Relaxed structures: Y2Ni2Te

Biaxial strain was applied to Y2Ni2Te in the (0001) plane. Positive strain is tensile. Indices refer to the conventional cell of the ordered crystal (P-6m2). The atoms and the rest of the lattice relaxed, so that the only stress is the imposed one.

Y2Ni2Te (P-6m2), relaxed in HSEsol+SOC:
{"group": "P-6m2", "cell": {"a": 4.016, "c": 7.707}, "sites": [["Ni", "1a", 0, 0, 0], ["Ni", "1c", "1/3", "2/3", 0], ["Te", "1b", 0, 0, 0.5], ["Y", "2i", "2/3", "1/3", 0.2257]]}

Y2Ni2Te (P-6m2), -2% biaxial strain in the (0001) plane, relaxed in r2SCAN:
{"group": "P-6m2", "cell": {"a": 3.944, "c": 8.053}, "sites": [["Ni", "1a", 0, 0, 0], ["Ni", "1c", "1/3", "2/3", 0], ["Te", "1b", 0, 0, 0.5], ["Y", "2i", "2/3", "1/3", 0.2298]]}

Y2Ni2Te (P-6m2), -2% biaxial strain in the (0001) plane, relaxed in PBEsol:
{"group": "P-6m2", "cell": {"a": 3.901, "c": 7.972}, "sites": [["Ni", "1a", 0, 0, 0], ["Ni", "1c", "1/3", "2/3", 0], ["Te", "1b", 0, 0, 0.5], ["Y", "2i", "2/3", "1/3", 0.2313]]}

Y2Ni2Te (P-6m2), -2% biaxial strain in the (0001) plane, relaxed in HSE06:
{"group": "P-6m2", "cell": {"a": 3.99, "c": 7.93}, "sites": [["Ni", "1a", 0, 0, 0], ["Ni", "1c", "1/3", "2/3", 0], ["Te", "1b", 0, 0, 0.5], ["Y", "2i", "2/3", "1/3", 0.2274]]}

Y2Ni2Te (P-6m2), -2% biaxial strain in the (0001) plane, relaxed in HSEsol+SOC:
{"group": "P-6m2", "cell": {"a": 3.936, "c": 7.883}, "sites": [["Ni", "1a", 0, 0, 0], ["Ni", "1c", "1/3", "2/3", 0], ["Te", "1b", 0, 0, 0.5], ["Y", "2i", "2/3", "1/3", 0.228]]}

Y2Ni2Te (P-6m2), -1% biaxial strain in the (0001) plane, relaxed in r2SCAN:
{"group": "P-6m2", "cell": {"a": 3.984, "c": 7.991}, "sites": [["Ni", "1a", 0, 0, 0], ["Ni", "1c", "1/3", "2/3", 0], ["Te", "1b", 0, 0, 0.5], ["Y", "2i", "2/3", "1/3", 0.2287]]}

Y2Ni2Te (P-6m2), -1% biaxial strain in the (0001) plane, relaxed in PBEsol:
{"group": "P-6m2", "cell": {"a": 3.941, "c": 7.897}, "sites": [["Ni", "1a", 0, 0, 0], ["Ni", "1c", "1/3", "2/3", 0], ["Te", "1b", 0, 0, 0.5], ["Y", "2i", "2/3", "1/3", 0.2304]]}

Y2Ni2Te (P-6m2), -1% biaxial strain in the (0001) plane, relaxed in HSE06:
{"group": "P-6m2", "cell": {"a": 4.031, "c": 7.839}, "sites": [["Ni", "1a", 0, 0, 0], ["Ni", "1c", "1/3", "2/3", 0], ["Te", "1b", 0, 0, 0.5], ["Y", "2i", "2/3", "1/3", 0.2263]]}

Y2Ni2Te (P-6m2), -1% biaxial strain in the (0001) plane, relaxed in HSEsol+SOC:
{"group": "P-6m2", "cell": {"a": 3.977, "c": 7.797}, "sites": [["Ni", "1a", 0, 0, 0], ["Ni", "1c", "1/3", "2/3", 0], ["Te", "1b", 0, 0, 0.5], ["Y", "2i", "2/3", "1/3", 0.227]]}

Y2Ni2Te (P-6m2), +1% biaxial strain in the (0001) plane, relaxed in r2SCAN:
{"group": "P-6m2", "cell": {"a": 4.064, "c": 7.849}, "sites": [["Ni", "1a", 0, 0, 0], ["Ni", "1c", "1/3", "2/3", 0], ["Te", "1b", 0, 0, 0.5], ["Y", "2i", "2/3", "1/3", 0.2267]]}

Y2Ni2Te (P-6m2), +1% biaxial strain in the (0001) plane, relaxed in PBEsol:
{"group": "P-6m2", "cell": {"a": 4.021, "c": 7.749}, "sites": [["Ni", "1a", 0, 0, 0], ["Ni", "1c", "1/3", "2/3", 0], ["Te", "1b", 0, 0, 0.5], ["Y", "2i", "2/3", "1/3", 0.2285]]}

Y2Ni2Te (P-6m2), +1% biaxial strain in the (0001) plane, relaxed in HSE06:
{"group": "P-6m2", "cell": {"a": 4.112, "c": 7.688}, "sites": [["Ni", "1a", 0, 0, 0], ["Ni", "1c", "1/3", "2/3", 0], ["Te", "1b", 0, 0, 0.5], ["Y", "2i", "2/3", "1/3", 0.224]]}

Y2Ni2Te (P-6m2), +1% biaxial strain in the (0001) plane, relaxed in HSEsol+SOC:
{"group": "P-6m2", "cell": {"a": 4.057, "c": 7.639}, "sites": [["Ni", "1a", 0, 0, 0], ["Ni", "1c", "1/3", "2/3", 0], ["Te", "1b", 0, 0, 0.5], ["Y", "2i", "2/3", "1/3", 0.2246]]}

Y2Ni2Te (P-6m2), +2% biaxial strain in the (0001) plane, relaxed in r2SCAN:
{"group": "P-6m2", "cell": {"a": 4.105, "c": 7.776}, "sites": [["Ni", "1a", 0, 0, 0], ["Ni", "1c", "1/3", "2/3", 0], ["Te", "1b", 0, 0, 0.5], ["Y", "2i", "2/3", "1/3", 0.2258]]}

Y2Ni2Te (P-6m2), +2% biaxial strain in the (0001) plane, relaxed in PBEsol:
{"group": "P-6m2", "cell": {"a": 4.06, "c": 7.681}, "sites": [["Ni", "1a", 0, 0, 0], ["Ni", "1c", "1/3", "2/3", 0], ["Te", "1b", 0, 0, 0.5], ["Y", "2i", "2/3", "1/3", 0.2275]]}

Y2Ni2Te (P-6m2), +2% biaxial strain in the (0001) plane, relaxed in HSE06:
{"group": "P-6m2", "cell": {"a": 4.153, "c": 7.638}, "sites": [["Ni", "1a", 0, 0, 0], ["Ni", "1c", "1/3", "2/3", 0], ["Te", "1b", 0, 0, 0.5], ["Y", "2i", "2/3", "1/3", 0.2235]]}

Y2Ni2Te (P-6m2), +2% biaxial strain in the (0001) plane, relaxed in HSEsol+SOC:
{"group": "P-6m2", "cell": {"a": 4.097, "c": 7.585}, "sites": [["Ni", "1a", 0, 0, 0], ["Ni", "1c", "1/3", "2/3", 0], ["Te", "1b", 0, 0, 0.5], ["Y", "2i", "2/3", "1/3", 0.2239]]}

Y2Ni2Te (P-6m2), +2% biaxial strain in the (0001) plane, other dimensions held, relaxed in r2SCAN:
{"group": "P-6m2", "cell": {"a": 4.105, "c": 7.924}, "sites": [["Ni", "1a", 0, 0, 0], ["Ni", "1c", "1/3", "2/3", 0], ["Te", "1b", 0, 0, 0.5], ["Y", "2i", "2/3", "1/3", 0.2254]]}

Y2Ni2Te (P-6m2), +2% biaxial strain in the (0001) plane, other dimensions held, relaxed in PBEsol:
{"group": "P-6m2", "cell": {"a": 4.06, "c": 7.821}, "sites": [["Ni", "1a", 0, 0, 0], ["Ni", "1c", "1/3", "2/3", 0], ["Te", "1b", 0, 0, 0.5], ["Y", "2i", "2/3", "1/3", 0.227]]}

Y2Ni2Te (P-6m2), +2% biaxial strain in the (0001) plane, other dimensions held, relaxed in HSE06:
{"group": "P-6m2", "cell": {"a": 4.153, "c": 7.747}, "sites": [["Ni", "1a", 0, 0, 0], ["Ni", "1c", "1/3", "2/3", 0], ["Te", "1b", 0, 0, 0.5], ["Y", "2i", "2/3", "1/3", 0.2229]]}

Y2Ni2Te (P-6m2), +2% biaxial strain in the (0001) plane, other dimensions held, relaxed in HSEsol+SOC:
{"group": "P-6m2", "cell": {"a": 4.097, "c": 7.705}, "sites": [["Ni", "1a", 0, 0, 0], ["Ni", "1c", "1/3", "2/3", 0], ["Te", "1b", 0, 0, 0.5], ["Y", "2i", "2/3", "1/3", 0.2232]]}
